Relaxed structures from a DFT study of an adlayer of tmeda on Co/Si-terminated CoSi2(110)

They can include metastable forms and reference structures, such as a clean host or a free molecule. Learned potentials proposed many of the starting structures, and made any amorphous part.

A slab (C18Co40H48N6Si80), relaxed in rev-vdW-DF2 with the first 72 atoms held:
192
Lattice="13.1029 0 0 -4.3676 12.3535 0 0 0 27.5" pbc="T T F"
Co 0 0 6
Co 6.551 0 6
Si 2.184 0.772 6
Si 8.735 0.772 6
Si 0 2.316 6
Si 6.551 2.316 6
Co 2.184 3.088 6
Co 8.735 3.088 6
Si 4.368 3.861 6
Si 10.919 3.861 6
Si 2.184 5.405 6
Si 8.735 5.405 6
Co -2.184 6.177 6
Co 4.368 6.177 6
Si 0 6.949 6
Si 6.551 6.949 6
Si -2.184 8.493 6
Si 4.368 8.493 6
Co 0 9.265 6
Co 6.552 9.265 6
Si 2.184 10.037 6
Si 8.735 10.037 6
Si 0 11.581 6
Si 6.551 11.581 6
Co 3.276 0 7.891
Co 9.827 0 7.891
Si 5.46 0.772 7.891
Si 12.011 0.772 7.891
Si 3.276 2.316 7.891
Si 9.827 2.316 7.891
Co -1.092 3.088 7.891
Co 5.459 3.088 7.891
Si 1.092 3.861 7.891
Si 7.643 3.861 7.891
Si -1.092 5.405 7.891
Si 5.46 5.405 7.891
Co 1.092 6.177 7.891
Co 7.643 6.177 7.891
Si 3.276 6.949 7.891
Si 9.827 6.949 7.891
Si 1.092 8.493 7.891
Si 7.643 8.493 7.891
Co -3.276 9.265 7.891
Co 3.276 9.265 7.891
Si -1.092 10.037 7.891
Si 5.46 10.037 7.891
Si -3.276 11.581 7.891
Si 3.276 11.581 7.891
Co 0 0 9.783
Co 6.551 0 9.783
Si 2.184 0.772 9.783
Si 8.735 0.772 9.783
Si 0 2.316 9.783
Si 6.551 2.316 9.783
Co 2.184 3.088 9.783
Co 8.735 3.088 9.783
Si 4.368 3.861 9.783
Si 10.919 3.861 9.783
Si 2.184 5.405 9.783
Si 8.735 5.405 9.783
Co -2.184 6.177 9.783
Co 4.368 6.177 9.783
Si 0 6.949 9.783
Si 6.551 6.949 9.783
Si -2.184 8.493 9.783
Si 4.368 8.493 9.783
Co 0 9.265 9.783
Co 6.552 9.265 9.783
Si 2.184 10.037 9.783
Si 8.735 10.037 9.783
Si 0 11.581 9.783
Si 6.551 11.581 9.783
Co 3.308 0.041 11.629
Co 9.817 0.017 11.613
Co 5.453 3.055 11.626
Co 12.004 3.083 11.613
Co 1.1 6.148 11.63
Co 7.641 6.139 11.641
Co 3.276 9.282 11.62
Si 12.01 0.769 11.682
Si -1.101 5.399 11.678
Si 5.441 5.389 11.688
Si 9.819 6.933 11.682
Si 3.292 6.951 11.685
Si 1.094 8.485 11.665
Si 7.625 8.474 11.689
Co 9.813 9.282 11.729
Si -1.078 10.066 11.675
Si 5.464 10.05 11.684
Si -3.257 11.618 11.685
Si 5.527 0.733 11.775
Si 9.786 2.349 11.755
Si 3.228 2.363 11.782
Si 1.116 3.817 11.768
Si 7.666 3.808 11.762
Si 3.249 11.608 11.756
Si -2.091 8.417 13.449
Co 0.021 0.063 13.53
Si 8.832 0.72 13.525
Si 4.428 3.845 13.549
Si 10.955 3.818 13.53
Si 2.165 5.439 13.517
Si 8.723 5.408 13.534
Co 10.911 6.14 13.546
Si 6.541 6.937 13.522
Si 0.005 6.951 13.509
Si 4.321 8.48 13.543
Co 0.03 9.282 13.523
Co 6.519 9.258 13.535
Si 2.22 9.995 13.52
Si -0.013 11.609 13.534
Si 2.232 0.747 13.556
Si 6.467 2.345 13.553
Si -0.072 2.384 13.572
Co 4.349 6.154 13.565
Si 8.649 10.118 13.563
Si 6.539 11.614 13.579
Co 8.694 3.049 13.783
Co 2.174 3.121 13.801
Co 2.254 12.347 13.794
H 0.265 5.157 15.744
H -2.241 11.009 15.875
H 3.891 1.824 16.011
H 6.701 8.74 16.008
H 4.428 11.416 16.01
H 9.12 1.019 16.102
H 6.32 1.841 16.146
N 8.655 3.054 16.064
H 6.669 3.835 16.128
N 2.42 12.159 16.059
N 2.245 3.13 16.184
H 10.213 4.487 16.166
H 0.912 7.648 16.217
H -2.043 9.27 16.199
H 3.17 10.193 16.207
H 0.919 10.668 16.175
H 8.715 12.029 16.181
H 10.75 2.786 16.26
H 4.319 3.533 16.275
H 7.945 5.036 16.325
H 4.955 7.251 16.322
N 9.074 9.974 16.285
H 1.675 1.12 16.375
H 0.314 2.255 16.377
H 2.682 5.161 16.352
H 9.077 7.883 16.37
H 0.325 12.335 16.366
C -2.596 10.173 16.497
H 7.272 11.062 16.514
C 3.469 11.208 16.501
C 8.444 1.692 16.647
C 3.618 2.736 16.558
C 9.972 3.497 16.574
C 7.651 4.01 16.585
C 1.144 11.65 16.614
C 7.004 1.157 16.665
C 1.341 2.103 16.732
C 8.343 11.154 16.738
C 2.002 4.445 16.841
C 0.568 4.955 16.797
H -1.458 6.746 16.756
C 8.645 8.726 16.939
C 7.132 8.549 17.012
H -0.117 4.183 17.183
H 2.255 7.056 17.239
C 1.181 7.288 17.235
C 5.306 7.042 17.344
N 6.752 7.199 17.416
H 5.033 6.006 17.598
H -2.379 10.389 17.567
H 3.585 11.247 17.603
H 6.676 1.1 17.722
H 8.801 1.73 17.695
H 3.687 2.562 17.652
H 9.948 3.552 17.682
H 7.58 3.927 17.689
N 0.395 6.13 17.657
C -1.016 6.483 17.746
H 6.684 9.298 17.711
H 1.222 11.553 17.716
H 1.363 2.116 17.841
H 8.482 11.328 17.827
H 2.299 4.364 17.909
H 1.013 8.11 17.949
H 4.771 7.724 18.048
H 9.077 8.7 17.963
H -1.587 5.639 18.163
H -1.138 7.348 18.417
C 7.238 6.859 18.746
H 8.335 6.809 18.766
H 6.85 5.871 19.032
H 6.906 7.593 19.519

A slab (C18Co40H48N6Si80), relaxed in rev-vdW-DF2 with the first 72 atoms held:
192
Lattice="13.1029 0 0 -4.3676 12.3535 0 0 0 27.5" pbc="T T F"
Co 0 0 6
Co 6.551 0 6
Si 2.184 0.772 6
Si 8.735 0.772 6
Si 0 2.316 6
Si 6.551 2.316 6
Co 2.184 3.088 6
Co 8.735 3.088 6
Si 4.368 3.861 6
Si 10.919 3.861 6
Si 2.184 5.405 6
Si 8.735 5.405 6
Co -2.184 6.177 6
Co 4.368 6.177 6
Si 0 6.949 6
Si 6.551 6.949 6
Si -2.184 8.493 6
Si 4.368 8.493 6
Co 0 9.265 6
Co 6.552 9.265 6
Si 2.184 10.037 6
Si 8.735 10.037 6
Si 0 11.581 6
Si 6.551 11.581 6
Co 3.276 0 7.891
Co 9.827 0 7.891
Si 5.46 0.772 7.891
Si 12.011 0.772 7.891
Si 3.276 2.316 7.891
Si 9.827 2.316 7.891
Co -1.092 3.088 7.891
Co 5.459 3.088 7.891
Si 1.092 3.861 7.891
Si 7.643 3.861 7.891
Si -1.092 5.405 7.891
Si 5.46 5.405 7.891
Co 1.092 6.177 7.891
Co 7.643 6.177 7.891
Si 3.276 6.949 7.891
Si 9.827 6.949 7.891
Si 1.092 8.493 7.891
Si 7.643 8.493 7.891
Co -3.276 9.265 7.891
Co 3.276 9.265 7.891
Si -1.092 10.037 7.891
Si 5.46 10.037 7.891
Si -3.276 11.581 7.891
Si 3.276 11.581 7.891
Co 0 0 9.783
Co 6.551 0 9.783
Si 2.184 0.772 9.783
Si 8.735 0.772 9.783
Si 0 2.316 9.783
Si 6.551 2.316 9.783
Co 2.184 3.088 9.783
Co 8.735 3.088 9.783
Si 4.368 3.861 9.783
Si 10.919 3.861 9.783
Si 2.184 5.405 9.783
Si 8.735 5.405 9.783
Co -2.184 6.177 9.783
Co 4.368 6.177 9.783
Si 0 6.949 9.783
Si 6.551 6.949 9.783
Si -2.184 8.493 9.783
Si 4.368 8.493 9.783
Co 0 9.265 9.783
Co 6.552 9.265 9.783
Si 2.184 10.037 9.783
Si 8.735 10.037 9.783
Si 0 11.581 9.783
Si 6.551 11.581 9.783
Co 3.308 0.041 11.629
Co 9.817 0.017 11.613
Co 5.453 3.056 11.626
Co 12.004 3.083 11.613
Co 1.1 6.148 11.629
Co 7.641 6.139 11.642
Co 3.276 9.282 11.619
Si 12.01 0.77 11.681
Si -1.101 5.399 11.678
Si 5.44 5.389 11.688
Si 9.819 6.933 11.682
Si 3.291 6.95 11.685
Si 1.094 8.484 11.665
Si 7.625 8.474 11.689
Co 9.813 9.283 11.731
Si -1.077 10.066 11.675
Si 5.465 10.05 11.683
Si -3.257 11.619 11.686
Si 5.527 0.734 11.775
Si 9.786 2.349 11.755
Si 3.227 2.364 11.782
Si 1.116 3.817 11.769
Si 7.666 3.807 11.762
Si 3.249 11.608 11.756
Si -2.088 8.415 13.447
Co 0.022 0.065 13.529
Si 8.832 0.718 13.526
Si 4.428 3.845 13.549
Si 10.955 3.817 13.53
Si 2.162 5.443 13.52
Si 8.725 5.407 13.533
Co 10.912 6.139 13.546
Si 0.008 6.949 13.512
Si 6.539 6.937 13.523
Si 4.322 8.48 13.542
Co 0.032 9.282 13.522
Co 6.52 9.258 13.534
Si 2.222 9.994 13.521
Si -0.013 11.608 13.533
Si 2.232 0.749 13.557
Si 6.467 2.345 13.553
Si -0.071 2.385 13.573
Co 4.348 6.154 13.565
Si 8.649 10.12 13.567
Si 6.539 11.614 13.579
Co 8.694 3.047 13.783
Co 2.175 3.123 13.801
Co 2.253 12.347 13.794
H 0.25 5.154 15.751
H -2.228 11.009 15.857
H 3.904 1.847 16.017
H 6.698 8.759 15.997
H 4.419 11.41 16.015
H 9.114 1.014 16.102
H 6.317 1.842 16.145
N 8.655 3.05 16.064
H 6.67 3.835 16.128
N 2.412 12.159 16.059
N 2.246 3.138 16.188
H 10.216 4.479 16.167
H 0.875 7.649 16.237
H -2.036 9.269 16.181
H 3.157 10.191 16.211
H 0.908 10.673 16.175
H 8.731 12.036 16.17
H 10.748 2.776 16.258
H 4.317 3.559 16.278
H 7.949 5.033 16.323
H 4.941 7.286 16.328
H 9.072 7.887 16.334
N 9.082 9.979 16.263
H 1.696 1.122 16.38
H 0.323 2.245 16.38
H 2.666 5.173 16.356
H 0.317 12.342 16.361
C -2.587 10.173 16.478
H 7.284 11.073 16.498
C 3.458 11.206 16.505
C 8.44 1.688 16.646
C 3.623 2.756 16.562
C 9.972 3.489 16.573
C 7.653 4.009 16.585
C 1.134 11.655 16.612
C 6.999 1.158 16.665
C 1.352 2.102 16.736
C 8.355 11.159 16.722
C 1.992 4.45 16.845
C 0.554 4.949 16.802
H -1.487 6.724 16.773
C 8.65 8.729 16.912
C 7.136 8.562 16.997
H -0.124 4.17 17.185
H 2.224 7.062 17.253
C 5.303 7.07 17.345
C 1.148 7.285 17.252
N 6.751 7.213 17.399
H -2.372 10.388 17.548
H 5.022 6.035 17.597
H 3.572 11.245 17.607
H 6.67 1.102 17.722
H 8.797 1.726 17.695
H 3.694 2.584 17.657
H 9.95 3.543 17.681
H 7.582 3.926 17.689
N 0.372 6.119 17.669
H 6.7 9.311 17.702
H 1.209 11.559 17.714
H 1.372 2.116 17.845
C -1.042 6.46 17.761
H 8.495 11.326 17.813
H 2.291 4.372 17.913
H 9.09 8.693 17.933
H 0.974 8.101 17.971
H 4.781 7.753 18.058
H -1.605 5.609 18.174
H -1.17 7.32 18.436
H 8.346 6.8 18.728
C 7.249 6.864 18.723
H 6.853 5.879 19.01
H 6.936 7.599 19.502

A slab (C18Co40H48N6Si80), relaxed in rev-vdW-DF2 with the first 72 atoms held:
192
Lattice="13.1029 0 0 -4.3676 12.3535 0 0 0 27.5" pbc="T T F"
Co 0 0 6
Co 6.551 0 6
Si 2.184 0.772 6
Si 8.735 0.772 6
Si 0 2.316 6
Si 6.551 2.316 6
Co 2.184 3.088 6
Co 8.735 3.088 6
Si 4.368 3.861 6
Si 10.919 3.861 6
Si 2.184 5.405 6
Si 8.735 5.405 6
Co -2.184 6.177 6
Co 4.368 6.177 6
Si 0 6.949 6
Si 6.551 6.949 6
Si -2.184 8.493 6
Si 4.368 8.493 6
Co 0 9.265 6
Co 6.552 9.265 6
Si 2.184 10.037 6
Si 8.735 10.037 6
Si 0 11.581 6
Si 6.551 11.581 6
Co 3.276 0 7.891
Co 9.827 0 7.891
Si 5.46 0.772 7.891
Si 12.011 0.772 7.891
Si 3.276 2.316 7.891
Si 9.827 2.316 7.891
Co -1.092 3.088 7.891
Co 5.459 3.088 7.891
Si 1.092 3.861 7.891
Si 7.643 3.861 7.891
Si -1.092 5.405 7.891
Si 5.46 5.405 7.891
Co 1.092 6.177 7.891
Co 7.643 6.177 7.891
Si 3.276 6.949 7.891
Si 9.827 6.949 7.891
Si 1.092 8.493 7.891
Si 7.643 8.493 7.891
Co -3.276 9.265 7.891
Co 3.276 9.265 7.891
Si -1.092 10.037 7.891
Si 5.46 10.037 7.891
Si -3.276 11.581 7.891
Si 3.276 11.581 7.891
Co 0 0 9.783
Co 6.551 0 9.783
Si 2.184 0.772 9.783
Si 8.735 0.772 9.783
Si 0 2.316 9.783
Si 6.551 2.316 9.783
Co 2.184 3.088 9.783
Co 8.735 3.088 9.783
Si 4.368 3.861 9.783
Si 10.919 3.861 9.783
Si 2.184 5.405 9.783
Si 8.735 5.405 9.783
Co -2.184 6.177 9.783
Co 4.368 6.177 9.783
Si 0 6.949 9.783
Si 6.551 6.949 9.783
Si -2.184 8.493 9.783
Si 4.368 8.493 9.783
Co 0 9.265 9.783
Co 6.552 9.265 9.783
Si 2.184 10.037 9.783
Si 8.735 10.037 9.783
Si 0 11.581 9.783
Si 6.551 11.581 9.783
Co 5.464 3.055 11.626
Co 1.093 6.199 11.632
Co -3.25 9.31 11.618
Co 3.259 9.265 11.616
Co -1.086 12.337 11.625
Co 5.455 12.343 11.62
Si 12.03 0.724 11.743
Si 3.271 2.305 11.683
Si 9.812 2.315 11.675
Co 12.014 3.069 11.715
Si 1.122 3.882 11.677
Si 7.635 3.856 11.679
Si -1.093 5.411 11.675
Si 5.44 5.388 11.698
Co 7.631 6.188 11.663
Si 3.293 6.946 11.704
Si 9.825 6.972 11.663
Si 7.655 8.521 11.682
Si 5.453 10.019 11.686
Si 3.239 11.593 11.744
Si 5.5 0.725 11.765
Si 1.053 8.526 11.757
Si -1.031 10.017 11.766
Si -3.304 11.632 11.778
Si 0.116 2.277 13.417
Si 8.755 0.772 13.487
Co 8.694 3.067 13.534
Si 4.417 3.826 13.544
Si 10.836 3.909 13.534
Si 2.144 5.4 13.546
Si 8.751 5.389 13.523
Co -2.184 6.218 13.517
Si 0.016 6.936 13.52
Si 6.521 6.98 13.533
Si -2.211 8.524 13.505
Co 6.565 9.287 13.541
Si 2.264 9.958 13.528
Si 8.777 10 13.547
Si 6.518 11.601 13.524
Si 2.284 0.745 13.594
Si 6.499 2.317 13.565
Co 2.214 3.085 13.557
Co 4.356 6.161 13.573
Si 4.347 8.511 13.573
Si -0.062 11.637 13.556
Co 0.01 0.026 13.778
Co 0.029 9.291 13.785
Co 2.187 12.288 13.77
H 11.117 1.18 15.698
H 0.135 2.859 15.945
H 2.438 10.031 16.035
H 4.389 11.336 16.012
N 12.936 0.227 16.128
H 8.644 0.758 16.125
H -0.285 5.149 16.054
H 4.311 5.71 16.064
N -0.028 9.293 16.092
H -0.082 11.383 16.07
N 2.419 12.106 16.108
H -1.956 5.748 16.209
H 8.436 7.85 16.207
H -1.82 8.166 16.188
H 6.453 9.118 16.182
H -2.042 9.931 16.158
H 7.1 11.076 16.218
N 11.364 3.662 16.29
H 1.786 8.175 16.257
H 8.771 10.482 16.346
H 1.571 1.438 16.383
H 6.566 1.816 16.44
H 0.298 7.234 16.359
H 5.042 0.916 16.463
C 11.888 1.235 16.483
C 3.846 12.169 16.482
C -0.714 2.67 16.624
H 4.048 3.245 16.588
H 9.374 4.215 16.607
C -1.238 4.997 16.58
C -1.419 9.119 16.557
C 0.429 10.599 16.649
C 1.941 10.804 16.64
C 8.088 11.288 16.646
H -2.552 12.049 16.567
H 9.662 2.471 16.668
H 8.398 6.138 16.685
N 6.54 7.108 16.706
C 0.765 8.179 16.658
H 4.904 8.447 16.691
C 1.123 0.519 16.782
C 6.096 0.878 16.766
H 1.99 4.754 16.766
C 10.081 3.445 16.948
C 7.979 7.13 16.905
C 5.982 8.431 16.904
C 4.417 5.899 17.165
H 6.435 5.125 17.262
H 11.421 0.927 17.441
H 3.884 6.84 17.373
C 5.899 6.06 17.492
C 4.234 3.522 17.65
H 3.955 12.109 17.586
H -0.343 2.841 17.661
H -1.085 5.147 17.673
H -1.458 9.129 17.666
H 0.065 10.667 17.695
H 2.322 10.701 17.677
H 5.311 3.434 17.846
C 2.319 4.938 17.814
H 0.789 8.24 17.765
H 8.008 11.318 17.752
H 0.999 0.609 17.881
H 6.171 0.795 17.87
H 8.256 7.412 17.949
H 6.155 8.817 17.938
N 3.765 4.866 17.965
H 10.169 3.501 18.055
H 1.96 5.933 18.119
H 3.715 2.797 18.296
H 1.842 4.186 18.463
H 6.008 6.244 18.589

A slab (C24Co40H64N8Si80), relaxed in rev-vdW-DF2 with the first 72 atoms held:
216
Lattice="13.1029 0 0 -4.3676 12.3535 0 0 0 27.5" pbc="T T F"
Co 0 0 6
Co 6.551 0 6
Si 2.184 0.772 6
Si 8.735 0.772 6
Si 0 2.316 6
Si 6.551 2.316 6
Co 2.184 3.088 6
Co 8.735 3.088 6
Si 4.368 3.861 6
Si 10.919 3.861 6
Si 2.184 5.405 6
Si 8.735 5.405 6
Co -2.184 6.177 6
Co 4.368 6.177 6
Si 0 6.949 6
Si 6.551 6.949 6
Si -2.184 8.493 6
Si 4.368 8.493 6
Co 0 9.265 6
Co 6.552 9.265 6
Si 2.184 10.037 6
Si 8.735 10.037 6
Si 0 11.581 6
Si 6.551 11.581 6
Co 3.276 0 7.891
Co 9.827 0 7.891
Si 5.46 0.772 7.891
Si 12.011 0.772 7.891
Si 3.276 2.316 7.891
Si 9.827 2.316 7.891
Co -1.092 3.088 7.891
Co 5.459 3.088 7.891
Si 1.092 3.861 7.891
Si 7.643 3.861 7.891
Si -1.092 5.405 7.891
Si 5.46 5.405 7.891
Co 1.092 6.177 7.891
Co 7.643 6.177 7.891
Si 3.276 6.949 7.891
Si 9.827 6.949 7.891
Si 1.092 8.493 7.891
Si 7.643 8.493 7.891
Co -3.276 9.265 7.891
Co 3.276 9.265 7.891
Si -1.092 10.037 7.891
Si 5.46 10.037 7.891
Si -3.276 11.581 7.891
Si 3.276 11.581 7.891
Co 0 0 9.783
Co 6.551 0 9.783
Si 2.184 0.772 9.783
Si 8.735 0.772 9.783
Si 0 2.316 9.783
Si 6.551 2.316 9.783
Co 2.184 3.088 9.783
Co 8.735 3.088 9.783
Si 4.368 3.861 9.783
Si 10.919 3.861 9.783
Si 2.184 5.405 9.783
Si 8.735 5.405 9.783
Co -2.184 6.177 9.783
Co 4.368 6.177 9.783
Si 0 6.949 9.783
Si 6.551 6.949 9.783
Si -2.184 8.493 9.783
Si 4.368 8.493 9.783
Co 0 9.265 9.783
Co 6.552 9.265 9.783
Si 2.184 10.037 9.783
Si 8.735 10.037 9.783
Si 0 11.581 9.783
Si 6.551 11.581 9.783
Co 5.456 3.086 11.632
Co 12.008 3.086 11.632
Co 1.096 6.182 11.628
Co 7.647 6.182 11.629
Co -3.276 9.266 11.639
Co 3.276 9.266 11.639
Co -1.092 12.351 11.626
Co 5.46 12.35 11.626
Si 3.263 2.317 11.68
Si 9.814 2.317 11.68
Si 1.099 3.855 11.677
Si 7.65 3.855 11.677
Si 1.083 8.505 11.69
Si 7.635 8.505 11.69
Si -1.085 10.021 11.689
Si 5.467 10.021 11.689
Si 5.498 0.744 11.752
Si 12.05 0.744 11.753
Si -1.121 5.429 11.75
Si 5.43 5.429 11.75
Si 3.32 6.932 11.758
Si 9.872 6.932 11.758
Si -3.313 11.604 11.763
Si 3.239 11.604 11.763
Si 2.235 0.763 13.535
Si 8.787 0.762 13.536
Si -0.013 2.35 13.514
Si 6.539 2.35 13.513
Si 4.367 3.818 13.517
Si 10.918 3.818 13.516
Si 2.148 5.402 13.504
Si 8.7 5.402 13.504
Si 0.043 6.946 13.533
Si 6.594 6.946 13.534
Si -0.037 11.584 13.507
Si 6.514 11.585 13.508
Co 2.18 3.084 13.552
Co 8.731 3.083 13.552
Si -2.208 8.534 13.565
Si 4.343 8.535 13.565
Co 0.002 9.265 13.563
Co 6.554 9.265 13.563
Si 2.208 9.986 13.556
Si 8.759 9.986 13.556
Co 0.007 0.004 13.779
Co 6.558 0.004 13.779
Co -2.169 6.168 13.758
Co 4.382 6.168 13.758
H 5.745 1.929 16.09
H 12.29 1.924 16.091
H 2.694 4.797 16.109
H 9.258 4.785 16.109
H 0.888 10.623 16.127
H 7.45 10.615 16.127
N 2.157 12.338 16.101
N 8.71 12.336 16.101
H 1.943 1.789 16.192
H 8.501 1.781 16.192
H 4.847 3.995 16.158
H 11.415 3.995 16.155
H 6.277 5.043 16.206
H -0.263 5.051 16.202
N 4.402 6.044 16.182
N 10.959 6.041 16.181
H 0.279 7.412 16.244
H 6.831 7.405 16.245
H -3.266 10.562 16.213
H 3.276 10.559 16.216
H 0.05 12.191 16.196
H 6.603 12.178 16.198
H 2.351 6.538 16.281
H 8.904 6.524 16.284
H -2.144 8.157 16.312
H 4.412 8.159 16.313
H -2.292 12.036 16.27
H 4.256 12.029 16.27
C 0.934 11.637 16.541
C 7.491 11.628 16.542
C -1.282 4.918 16.591
C 5.258 4.916 16.594
C 3.022 5.727 16.591
C 9.581 5.717 16.592
C -3.228 11.583 16.618
C 3.318 11.58 16.619
C -0.118 1.345 16.719
C 6.437 1.348 16.718
H 1.021 3.18 16.746
H 7.585 3.178 16.741
C 1.191 2.096 16.936
C 7.75 2.094 16.934
C -1.776 7.3 16.902
C 4.776 7.3 16.903
C -0.291 7.466 17.189
C 6.261 7.461 17.19
H 2.031 8.663 17.2
H 8.585 8.654 17.194
H 3.659 1.482 17.588
H 10.213 1.464 17.591
H 0.911 11.577 17.647
H 7.469 11.568 17.648
H 5.966 1.23 17.713
H 12.513 1.225 17.713
H -1.256 4.81 17.695
H 5.282 4.809 17.698
H 2.964 5.606 17.694
H 9.526 5.593 17.695
H -3.233 11.561 17.724
H 3.313 11.56 17.726
H 0.058 6.632 17.842
H 6.608 6.624 17.842
N 0.029 8.743 17.826
N 6.586 8.736 17.828
H -2.316 7.293 17.868
H 4.235 7.296 17.869
C 8.009 8.75 18.127
C 1.451 8.76 18.131
H 10.009 3.142 18.177
H 3.444 3.155 18.186
N 1.724 1.87 18.286
N 8.28 1.869 18.285
C 9.716 2.083 18.35
C 3.159 2.092 18.351
H 1.726 9.708 18.613
H 8.288 9.696 18.611
H 1.744 7.926 18.813
H 8.303 7.913 18.806
H -1.813 9.156 18.781
H 4.748 9.151 18.791
C -0.751 9.015 19.025
C 5.811 9.006 19.031
H 1.194 3.774 19.112
H 7.76 3.779 19.104
H 6.512 2.504 19.25
H 3.537 1.791 19.341
H 10.092 1.787 19.343
H -0.047 2.491 19.255
C 1.036 2.681 19.278
C 7.596 2.688 19.274
H -0.389 9.946 19.483
H 6.177 9.936 19.49
H -0.669 8.202 19.786
H 5.893 8.192 19.79
H 1.403 2.43 20.284
H 7.96 2.438 20.282

A slab (C24Co40H64N8Si80), relaxed in rev-vdW-DF2 with the first 72 atoms held:
216
Lattice="13.1029 0 0 -4.3676 12.3535 0 0 0 27.5" pbc="T T F"
Co 0 0 6
Co 6.551 0 6
Si 2.184 0.772 6
Si 8.735 0.772 6
Si 0 2.316 6
Si 6.551 2.316 6
Co 2.184 3.088 6
Co 8.735 3.088 6
Si 4.368 3.861 6
Si 10.919 3.861 6
Si 2.184 5.405 6
Si 8.735 5.405 6
Co -2.184 6.177 6
Co 4.368 6.177 6
Si 0 6.949 6
Si 6.551 6.949 6
Si -2.184 8.493 6
Si 4.368 8.493 6
Co 0 9.265 6
Co 6.552 9.265 6
Si 2.184 10.037 6
Si 8.735 10.037 6
Si 0 11.581 6
Si 6.551 11.581 6
Co 3.276 0 7.891
Co 9.827 0 7.891
Si 5.46 0.772 7.891
Si 12.011 0.772 7.891
Si 3.276 2.316 7.891
Si 9.827 2.316 7.891
Co -1.092 3.088 7.891
Co 5.459 3.088 7.891
Si 1.092 3.861 7.891
Si 7.643 3.861 7.891
Si -1.092 5.405 7.891
Si 5.46 5.405 7.891
Co 1.092 6.177 7.891
Co 7.643 6.177 7.891
Si 3.276 6.949 7.891
Si 9.827 6.949 7.891
Si 1.092 8.493 7.891
Si 7.643 8.493 7.891
Co -3.276 9.265 7.891
Co 3.276 9.265 7.891
Si -1.092 10.037 7.891
Si 5.46 10.037 7.891
Si -3.276 11.581 7.891
Si 3.276 11.581 7.891
Co 0 0 9.783
Co 6.551 0 9.783
Si 2.184 0.772 9.783
Si 8.735 0.772 9.783
Si 0 2.316 9.783
Si 6.551 2.316 9.783
Co 2.184 3.088 9.783
Co 8.735 3.088 9.783
Si 4.368 3.861 9.783
Si 10.919 3.861 9.783
Si 2.184 5.405 9.783
Si 8.735 5.405 9.783
Co -2.184 6.177 9.783
Co 4.368 6.177 9.783
Si 0 6.949 9.783
Si 6.551 6.949 9.783
Si -2.184 8.493 9.783
Si 4.368 8.493 9.783
Co 0 9.265 9.783
Co 6.552 9.265 9.783
Si 2.184 10.037 9.783
Si 8.735 10.037 9.783
Si 0 11.581 9.783
Si 6.551 11.581 9.783
Co 3.281 0.005 11.623
Co 5.46 3.087 11.633
Co 12.008 3.088 11.639
Co 1.094 6.177 11.625
Co 7.642 6.175 11.641
Co 3.278 9.267 11.629
Co 9.824 9.266 11.626
Co 5.46 12.352 11.641
Si 3.267 2.333 11.681
Si 9.813 2.321 11.689
Si 7.653 3.849 11.687
Si 1.098 3.854 11.686
Si 9.862 6.925 11.748
Si 1.085 8.499 11.683
Si 7.629 8.497 11.685
Si -1.084 10.033 11.676
Si 5.473 10.03 11.69
Si -3.308 11.605 11.74
Si 5.502 0.749 11.756
Si 12.049 0.746 11.765
Si -1.125 5.433 11.756
Si 5.422 5.426 11.759
Si 3.312 6.921 11.754
Si 3.239 11.607 11.765
Si 2.223 0.783 13.489
Si 8.776 0.761 13.544
Si 6.525 2.351 13.533
Si 4.376 3.809 13.535
Si 10.923 3.827 13.533
Si 2.129 5.419 13.534
Si 8.71 5.397 13.522
Si 0.061 6.945 13.538
Si 6.588 6.956 13.536
Si -2.195 8.539 13.51
Si 4.346 8.529 13.527
Co 0.004 9.27 13.546
Si 2.207 9.987 13.539
Si 8.745 9.999 13.511
Si -0.041 11.585 13.509
Si -0.02 2.361 13.551
Co 2.179 3.094 13.561
Co 8.731 3.082 13.567
Co 6.552 9.263 13.568
Si 6.512 11.578 13.55
Co -2.176 6.199 13.756
Co 4.364 6.169 13.765
Co -4.345 12.345 13.761
Co 2.174 12.349 13.788
H 5.625 4.339 15.981
H 2.177 0.171 16.064
H 8.144 2.048 16.103
N 4.439 6.077 16.117
N -2.114 6.304 16.124
H 5.369 7.941 16.137
H -1.974 8.401 16.119
H 1.008 10.409 16.098
H 3.387 10.568 16.133
N 2.104 12.233 16.129
N -4.266 12.327 16.116
H 11.102 0.156 16.2
H 1.304 1.694 16.157
H 11.986 1.696 16.195
H 5.544 1.762 16.184
H 11.276 4.216 16.196
H 3.168 4.391 16.178
H -0.329 5.175 16.195
H 6.544 5.846 16.191
H -0.44 7.549 16.152
H 7.982 10.4 16.197
H 9.117 5.339 16.276
H 9.049 7.123 16.293
H 3.608 7.995 16.323
H 0.018 11.878 16.288
H 4.222 12.131 16.305
H 2.348 5.956 16.413
H -3.344 10.441 16.362
C 5.639 5.306 16.504
C 1.334 0.672 16.569
C 11.99 0.671 16.594
C -1.355 5.127 16.59
C 9.612 6.247 16.649
C -1.452 7.55 16.584
C 4.517 7.463 16.647
C 8.824 10.95 16.64
C 0.967 11.4 16.569
C 3.334 11.561 16.601
C 3.254 5.381 16.652
C 6.275 1.209 16.795
C 7.508 2.078 17.004
H 5.762 9.806 16.978
H 7.155 3.133 17.09
H 10.041 2.448 17.163
H 1.174 7.899 17.27
H 0.509 3.062 17.578
H 5.669 5.126 17.596
H 11.96 0.697 17.696
H -1.333 5.063 17.694
H 3.327 5.24 17.747
H 8.709 10.944 17.741
H 0.996 11.276 17.67
H 3.322 11.447 17.7
H 5.795 1.029 17.777
H 9.602 6.221 17.757
C 1.686 0.693 18.059
H 2.737 1.084 18.11
C 9.545 2.554 18.137
C -1.377 7.8 18.098
C 5.737 9.785 18.077
N 8.341 1.738 18.163
C 4.664 7.614 18.167
H 9.321 3.637 18.29
C 0.985 8.291 18.28
N -0.368 8.82 18.385
H 6.705 9.363 18.441
H 5.661 10.825 18.429
H 5.62 7.157 18.52
H -2.348 8.176 18.46
H 1.723 9.085 18.464
H -2.637 12.018 18.452
C 0.836 2.89 18.612
N 4.596 9.02 18.562
H 1.855 3.33 18.728
H -1.162 6.866 18.669
H 3.845 7.09 18.684
N 0.812 1.471 18.934
H 10.242 2.233 18.927
H 1.166 7.466 19.012
H 0.15 3.431 19.281
C 7.654 1.919 19.431
H 6.792 1.244 19.519
H 7.29 2.966 19.57
C -0.578 9.423 19.691
H -1.583 9.869 19.741
H 0.163 10.22 19.855
C 4.475 9.146 20.006
C 1.167 1.254 20.327
H 8.346 1.688 20.254
H 4.368 10.207 20.276
H 3.584 8.605 20.357
H -0.482 8.689 20.525
H 5.362 8.741 20.548
H 1.085 0.185 20.572
H 2.208 1.583 20.558
H 0.481 1.813 20.979
